Relaxed structures from a DFT study of a free-standing (010) film of 5 cation layers cut from θ (C2/m) Al2O3; indexed on a 11.8 × 2.9 × 5.6 Å cell, bare

They can include metastable forms, forms that only their symmetry keeps from distorting, and reference structures, such as a clean host or a free molecule. Many lattices were held, and may come from another functional. Learned potentials proposed many of the starting structures, and made any amorphous part.

A film (20 Al and 30 O atoms), relaxed in r2SCAN+rVV10:
50
Lattice="5.6099 0 0 2.7547 11.4199 0 0 0 21.2" pbc="T T F"
O 1.373 3.534 7.008
O 3.985 3.987 7.011
O 1.428 0.035 7.133
O 4.358 7.58 7.141
O 6.944 7.88 7.104
O 6.932 11.275 7.063
Al 1.353 1.73 7.329
Al 5.545 4.402 7.393
Al 2.809 7.065 7.401
Al 6.984 9.631 7.483
Al 4.173 0.917 8.414
Al 2.846 3.953 8.354
O 2.713 2.006 8.52
Al 5.459 7.5 8.527
Al 4.158 10.435 8.533
O 5.66 1.875 8.551
O 5.685 5.654 8.603
O 2.649 5.812 8.589
O 5.645 9.397 8.715
O 2.67 9.486 8.717
Al 1.284 1.791 9.934
O 1.451 3.748 9.884
O 4.056 3.954 9.927
O 4.184 0.038 9.971
O 4.301 7.428 10.061
O 4.217 11.384 10.053
Al 5.583 4.775 10.17
Al 2.722 6.679 10.178
O 6.86 7.685 10.2
Al 7.079 9.596 10.177
O 2.743 2.008 11.246
Al 2.776 3.821 11.165
O 5.735 2.025 11.35
Al 4.263 1.058 11.416
O 2.711 5.562 11.521
O 2.67 9.676 11.546
Al 5.278 7.554 11.564
O 5.735 9.458 11.64
O 5.736 5.701 11.685
Al 4.226 10.515 11.657
Al 1.432 1.859 12.586
O 1.796 3.591 12.833
Al 1.473 5.328 12.83
O 4.117 0.321 12.922
Al 7.133 10.068 12.918
O 1.4 0.21 12.965
O 4.336 7.652 13.012
Al 2.886 7.677 13.886
O 1.922 6.295 14.118
O 7.594 9.071 14.192

A film (20 Al and 30 O atoms), relaxed in r2SCAN+rVV10:
50
Lattice="5.6099 0 0 2.7547 11.4199 0 0 0 22.9" pbc="T T F"
O 0.446 1.839 7.023
Al 0.365 0.516 8.063
Al 5.817 3.156 8.091
O 4.341 3.893 8.385
O 1.554 4.272 8.403
O 4.27 10.766 8.491
O 7.147 11.092 8.519
O 6.71 7.69 8.69
Al 7.002 5.944 8.954
Al 7.036 9.391 9.053
Al 3.068 3.893 9.532
O 5.654 1.645 9.624
O 2.704 1.983 9.843
Al 4.033 0.864 9.856
O 2.815 5.839 9.964
O 5.674 5.882 10.117
Al 4.157 10.241 10.108
O 2.647 9.407 10.346
O 5.682 9.359 10.256
Al 5.66 7.575 10.539
Al 1.27 1.805 11.017
O 1.37 3.695 11.161
O 4.031 3.838 11.186
O 4.163 0.024 11.446
Al 5.523 4.691 11.407
Al 2.854 6.725 11.493
O 4.213 11.393 11.454
O 4.345 7.578 11.714
O 7.007 7.722 11.739
Al 7.106 9.611 11.883
Al 2.717 3.841 12.361
O 5.729 2.01 12.554
O 2.695 2.058 12.644
Al 4.219 1.176 12.792
O 2.702 5.534 12.783
O 5.561 5.578 12.936
Al 4.344 10.553 13.044
O 5.672 9.434 13.056
O 2.723 9.772 13.276
Al 5.308 7.524 13.368
Al 1.341 2.026 13.848
Al 1.374 5.473 13.947
O 1.667 3.726 14.211
O 1.23 0.325 14.381
O 4.107 0.649 14.409
O 6.822 7.144 14.497
O 4.036 7.523 14.515
Al 2.559 8.26 14.809
Al 8.011 10.9 14.837
O 2.32 9.577 15.877
